Relaxed surfaces of ScPtCu2 (P4/mmm)

Miller indices refer to the conventional cell with roughly a = 3.8 Å, c = 3.9 Å. A slab's termination, or an adsorbate's site, needn't be the most stable one. Unless it was free, the lattice is the bulk crystal's, which may come from another functional.

A (111) slab (8 Cu, 4 Pt and 4 Sc atoms), relaxed in RPBE:
16
Lattice="5.5055 0 0 2.7527 4.9322 0 0 0 21.7524" pbc="T T F"
Sc 2.753 4.76 7.394
Cu 1.389 2.292 7.55
Cu 4.116 2.292 7.55
Pt 5.505 4.837 7.462
Sc 5.505 3.41 9.66
Cu 1.346 0.908 9.766
Cu 4.159 0.908 9.766
Pt 2.753 3.394 9.751
Pt 5.505 1.861 12.002
Cu 4.099 4.347 11.986
Cu 6.912 4.347 11.986
Sc 2.753 1.846 12.093
Cu 4.142 2.963 14.202
Cu 6.869 2.963 14.202
Pt 2.753 0.418 14.29
Sc 5.505 0.495 14.358

A (111) slab with O added as an adsorbate (24 Cu, 1 O, 12 Pt and 12 Sc atoms), relaxed in RPBE with the first 24 atoms held:
49
Lattice="8.2582 4.9322 0 -8.2582 4.9322 0 0 0 21.7524" pbc="T T F"
Sc -2.753 4.76 6.144
Sc 2.753 4.76 6.144
Sc 0 9.692 6.144
Pt -5.505 4.837 6.212
Pt 0 4.837 6.212
Pt 5.505 4.837 6.212
Cu -1.389 2.292 6.3
Cu 1.389 2.292 6.3
Cu -4.142 7.224 6.3
Cu -1.364 7.224 6.3
Cu 1.364 7.224 6.3
Cu 4.142 7.224 6.3
Sc -5.505 3.41 8.41
Sc 0 3.41 8.41
Sc 5.505 3.41 8.41
Cu -1.346 0.908 8.516
Cu 1.346 0.908 8.516
Pt -2.753 3.394 8.501
Pt 2.753 3.394 8.501
Cu -4.099 5.84 8.516
Cu -1.406 5.84 8.516
Cu 1.406 5.84 8.516
Cu 4.099 5.84 8.516
Pt 0 8.326 8.501
Pt 0.009 1.856 10.745
Cu -6.906 4.345 10.707
Cu 1.401 4.345 10.707
Pt 2.744 6.788 10.745
Sc -2.753 1.869 10.809
Sc 2.773 1.864 10.835
Cu 4.129 4.321 10.809
Cu 6.882 4.321 10.809
Cu -4.084 4.365 10.764
Cu -1.422 4.365 10.764
Pt -2.753 6.778 10.761
Sc -0.02 6.796 10.835
Cu -4.166 2.936 12.957
Cu -1.34 2.936 12.957
Cu 1.4 2.916 12.951
Pt -5.562 5.258 12.97
Pt 0.057 5.258 12.97
Pt 5.505 5.445 12.989
Cu 1.353 7.848 12.951
Sc 0.015 0.479 13.095
Cu 4.062 2.967 13.062
Sc 2.738 5.412 13.095
Cu -1.309 7.899 13.062
Sc -2.753 5.478 13.439
O -2.753 7.145 14.257

A (111) slab with O added as an adsorbate (24 Cu, 1 O, 12 Pt and 12 Sc atoms), relaxed in RPBE with the first 24 atoms held:
49
Lattice="8.2582 4.9322 0 -8.2582 4.9322 0 0 0 21.7524" pbc="T T F"
Sc -2.753 4.76 6.144
Sc 2.753 4.76 6.144
Sc 0 9.692 6.144
Pt -5.505 4.837 6.212
Pt 0 4.837 6.212
Pt 5.505 4.837 6.212
Cu -1.389 2.292 6.3
Cu 1.389 2.292 6.3
Cu -4.142 7.224 6.3
Cu -1.364 7.224 6.3
Cu 1.364 7.224 6.3
Cu 4.142 7.224 6.3
Sc -5.505 3.41 8.41
Sc 0 3.41 8.41
Sc 5.505 3.41 8.41
Cu -1.346 0.908 8.516
Cu 1.346 0.908 8.516
Pt -2.753 3.394 8.501
Pt 2.753 3.394 8.501
Cu -4.099 5.84 8.516
Cu -1.406 5.84 8.516
Cu 1.406 5.84 8.516
Cu 4.099 5.84 8.516
Pt 0 8.326 8.501
Cu 4.045 4.332 10.626
Cu 6.966 4.332 10.626
Cu -6.922 4.368 10.639
Cu 1.417 4.368 10.639
Cu -4.098 4.481 10.585
Cu -1.408 4.481 10.585
Pt 0.001 1.786 10.704
Pt 2.752 6.718 10.704
Pt -2.753 6.82 10.83
Sc 2.705 1.867 11.574
Sc -2.753 2.057 11.606
Sc 0.047 6.799 11.574
Cu -5.43 3.59 12.506
Cu -0.076 3.59 12.506
Pt 5.505 4.45 12.72
Sc -0.123 0.465 13.068
Sc -2.753 5.111 13.148
Sc 2.876 5.397 13.068
O -2.753 3.221 13.167
Pt -5.79 5.656 13.922
Pt 0.284 5.656 13.922
Cu 4.109 2.744 13.982
Cu -1.356 7.676 13.982
Cu 1.617 3.169 14.156
Cu 1.136 8.102 14.156

A (111) slab with O added as an adsorbate (24 Cu, 1 O, 12 Pt and 12 Sc atoms), relaxed in RPBE with the first 24 atoms held:
49
Lattice="8.2582 4.9322 0 -8.2582 4.9322 0 0 0 21.7524" pbc="T T F"
Sc -2.753 4.76 6.144
Sc 2.753 4.76 6.144
Sc 0 9.692 6.144
Pt -5.505 4.837 6.212
Pt 0 4.837 6.212
Pt 5.505 4.837 6.212
Cu -1.389 2.292 6.3
Cu 1.389 2.292 6.3
Cu -4.142 7.224 6.3
Cu -1.364 7.224 6.3
Cu 1.364 7.224 6.3
Cu 4.142 7.224 6.3
Sc -5.505 3.41 8.41
Sc 0 3.41 8.41
Sc 5.505 3.41 8.41
Cu -1.346 0.908 8.516
Cu 1.346 0.908 8.516
Pt -2.753 3.394 8.501
Pt 2.753 3.394 8.501
Cu -4.099 5.84 8.516
Cu -1.406 5.84 8.516
Cu 1.406 5.84 8.516
Cu 4.099 5.84 8.516
Pt 0 8.326 8.501
Cu -6.916 4.335 10.723
Cu -4.095 4.335 10.723
Cu -1.414 4.358 10.737
Cu 6.919 4.358 10.737
Sc 2.753 1.826 10.815
Sc -2.748 1.856 10.787
Pt 0.028 1.887 10.811
Cu 1.417 4.365 10.761
Cu 4.089 4.365 10.761
Pt -2.781 6.819 10.811
Sc -0.005 6.788 10.787
Pt 2.753 6.784 10.788
Cu -4.102 2.888 12.934
Cu -1.373 2.921 12.94
Cu 1.348 7.82 12.935
Cu -1.38 7.853 12.94
Cu 1.33 2.873 13.016
Cu 4.176 2.873 13.017
Pt -5.506 5.185 12.954
Pt -0.072 5.381 12.962
Pt 5.577 5.381 12.962
Sc 0.019 0.415 13.112
Sc -2.772 5.347 13.111
Sc 2.753 5.359 13.364
O 2.753 3.667 14.169

A (111) slab (24 Cu, 12 Pt and 12 Sc atoms), relaxed in RPBE with the first 24 atoms held:
48
Lattice="8.2582 4.9322 0 -8.2582 4.9322 0 0 0 21.7524" pbc="T T F"
Sc -2.753 4.76 6.144
Sc 2.753 4.76 6.144
Sc 0 9.692 6.144
Pt -5.505 4.837 6.212
Pt 0 4.837 6.212
Pt 5.505 4.837 6.212
Cu -1.389 2.292 6.3
Cu 1.389 2.292 6.3
Cu -4.142 7.224 6.3
Cu -1.364 7.224 6.3
Cu 1.364 7.224 6.3
Cu 4.142 7.224 6.3
Sc -5.505 3.41 8.41
Sc 0 3.41 8.41
Sc 5.505 3.41 8.41
Cu -1.346 0.908 8.516
Cu 1.346 0.908 8.516
Pt -2.753 3.394 8.501
Pt 2.753 3.394 8.501
Cu -4.099 5.84 8.516
Cu -1.406 5.84 8.516
Cu 1.406 5.84 8.516
Cu 4.099 5.84 8.516
Pt 0 8.326 8.501
Cu -6.904 4.349 10.738
Cu 1.398 4.349 10.738
Cu -4.103 4.355 10.732
Cu -1.403 4.355 10.732
Cu 4.104 4.352 10.735
Cu 6.907 4.352 10.735
Pt 0 1.859 10.756
Sc 2.753 1.852 10.844
Pt -2.753 6.794 10.756
Sc 0 6.784 10.844
Pt 2.753 6.792 10.756
Sc -2.753 1.854 10.85
Cu -4.162 2.981 12.952
Cu -1.344 2.981 12.952
Cu 1.361 2.975 12.956
Cu 4.149 2.977 12.953
Pt -5.507 5.364 13.045
Pt 0.001 5.364 13.045
Cu -1.397 7.91 12.953
Cu 1.391 7.907 12.956
Sc -0.001 0.502 13.118
Sc -2.753 5.435 13.12
Sc 2.753 5.435 13.118
Pt 5.505 5.366 13.053

A (111) slab with CO added as an adsorbate (1 C, 24 Cu, 1 O, 12 Pt and 12 Sc atoms), relaxed in RPBE with the first 24 atoms held:
50
Lattice="8.2582 4.9322 0 -8.2582 4.9322 0 0 0 21.7524" pbc="T T F"
Sc -2.753 4.76 6.144
Sc 2.753 4.76 6.144
Sc 0 9.692 6.144
Pt -5.505 4.837 6.212
Pt 0 4.837 6.212
Pt 5.505 4.837 6.212
Cu -1.389 2.292 6.3
Cu 1.389 2.292 6.3
Cu -4.142 7.224 6.3
Cu -1.364 7.224 6.3
Cu 1.364 7.224 6.3
Cu 4.142 7.224 6.3
Sc -5.505 3.41 8.41
Sc 0 3.41 8.41
Sc 5.505 3.41 8.41
Cu -1.346 0.908 8.516
Cu 1.346 0.908 8.516
Pt -2.753 3.394 8.501
Pt 2.753 3.394 8.501
Cu -4.099 5.84 8.516
Cu -1.406 5.84 8.516
Cu 1.406 5.84 8.516
Cu 4.099 5.84 8.516
Pt 0 8.326 8.501
Cu -6.957 4.372 10.635
Cu -4.024 4.396 10.553
Cu 1.411 4.371 10.75
Cu 6.889 4.419 10.704
Pt -2.797 6.763 10.703
Pt 2.737 6.795 10.683
Pt 0.019 1.854 10.837
Cu -1.335 4.357 10.773
Cu 4.112 4.37 10.755
Sc -2.782 1.942 10.989
Sc 0 6.863 10.971
Sc 2.727 1.786 11.067
Cu -5.359 3.701 12.531
Cu -1.765 7.926 12.785
Cu -1.153 2.916 13.026
Sc -2.969 5.327 13.039
Cu 1.379 3.199 13.052
Cu 4.026 3.257 13.098
Pt 5.591 5.391 13.105
Sc 2.769 5.734 13.096
Sc -8.057 4.953 13.229
Pt -0.065 5.392 13.163
Pt -5.51 5.989 13.609
C -0.104 7.336 13.678
Cu -3.511 2.731 13.828
O 0.475 8.085 14.511

A (111) slab with CO added as an adsorbate (1 C, 24 Cu, 1 O, 12 Pt and 12 Sc atoms), relaxed in RPBE with the first 24 atoms held:
50
Lattice="8.2582 4.9322 0 -8.2582 4.9322 0 0 0 21.7524" pbc="T T F"
Sc -2.753 4.76 6.144
Sc 2.753 4.76 6.144
Sc 0 9.692 6.144
Pt -5.505 4.837 6.212
Pt 0 4.837 6.212
Pt 5.505 4.837 6.212
Cu -1.389 2.292 6.3
Cu 1.389 2.292 6.3
Cu -4.142 7.224 6.3
Cu -1.364 7.224 6.3
Cu 1.364 7.224 6.3
Cu 4.142 7.224 6.3
Sc -5.505 3.41 8.41
Sc 0 3.41 8.41
Sc 5.505 3.41 8.41
Cu -1.346 0.908 8.516
Cu 1.346 0.908 8.516
Pt -2.753 3.394 8.501
Pt 2.753 3.394 8.501
Cu -4.099 5.84 8.516
Cu -1.406 5.84 8.516
Cu 1.406 5.84 8.516
Cu 4.099 5.84 8.516
Pt 0 8.326 8.501
Pt 0.007 1.849 10.746
Cu -1.41 4.343 10.722
Cu 6.916 4.343 10.722
Cu 1.408 4.352 10.716
Cu 4.098 4.352 10.716
Pt -2.76 6.781 10.746
Sc -2.746 1.841 10.818
Sc 2.753 1.864 10.825
Cu -6.858 4.352 10.803
Cu -4.153 4.352 10.803
Sc -0.007 6.773 10.818
Pt 2.753 6.783 10.782
Cu -1.352 2.958 12.945
Cu 1.318 2.97 12.903
Cu 4.188 2.97 12.903
Cu -1.401 7.891 12.945
Cu -4.05 2.853 12.969
Pt 0.005 5.339 13.039
Pt 5.501 5.339 13.039
Cu 1.297 7.785 12.969
Sc -0.058 0.483 13.091
Sc -2.695 5.415 13.091
Sc 2.753 5.357 13.123
Pt -5.505 5.131 13.157
C -5.505 5.194 15.056
O -5.505 5.3 16.215
